Orthorhombic Ta11W from first principles

The starting structure is a guess, made by putting other elements into another crystal's structure, and relaxing or resizing it with learned potentials.

How was it computed?
r2SCAN: meta-GGA DFT (VASP), gave the structure
PBEsol: plane-wave DFT (VASP), relaxed for itself
PET-OMAD-S: machine-learned potential, relaxed for itself

Computing times, on virtual CPUs of a shared Intel Xeon server
Method | k-points | One run
r2SCAN (VASP) | 7×7×5 | not given
r2SCAN (GPAW) | 7×7×5 | 8.9 min on 8 CPUs
PBEsol (VASP) | 7×7×5 | not given
PET-OMAD-S | n/a | under 1 s on 1 CPU
One run is the wall time to compute the 12-atom cell from scratch, at fixed geometry with those k-points, plus any analysis of its bands, orbitals and charges, which differs between methods.

The density of states is a broadened average over interpolated bands, and can be 20% or more from the value at the Fermi level itself.

What does the calculation predict?
Property | Method and value
Formation energy (eV/atom) | r2SCAN gives −0.011, PBEsol gives −0.011, PET-OMAD-S gives −0.008
Volume per atom (Å³) | r2SCAN gives 17.90, PBEsol gives 17.50, PET-OMAD-S gives 17.48
Bulk modulus (GPa) | PET-OMAD-S gives 182
Density of states within 0.4 eV of E_F (states/eV per atom) | r2SCAN gives 1.17, PBEsol gives 1.21

It has no band gap in r2SCAN, and the states at the Fermi level are mainly Ta d.

What is known of its stability?
At 0 K, PET-OMAD-S finds no imaginary vibration in a supercell of 24 atoms.

Where are the atoms?
data_Ta11W
_symmetry_space_group_name_H-M 'Cmmm'
_symmetry_Int_Tables_number 65
_cell_length_a 4.66
_cell_length_b 13.984
_cell_length_c 6.591
_cell_angle_alpha 90
_cell_angle_beta 90
_cell_angle_gamma 90
loop_
_atom_site_label
_atom_site_fract_x
_atom_site_fract_y
_atom_site_fract_z
Ta1 0 0 0
Ta2 0 0.3329 0
Ta3 0 0.3311 0.5
Ta4 0 0.5 0.2558
Ta5 0 0.1637 0.2528
W1 0 0 0.5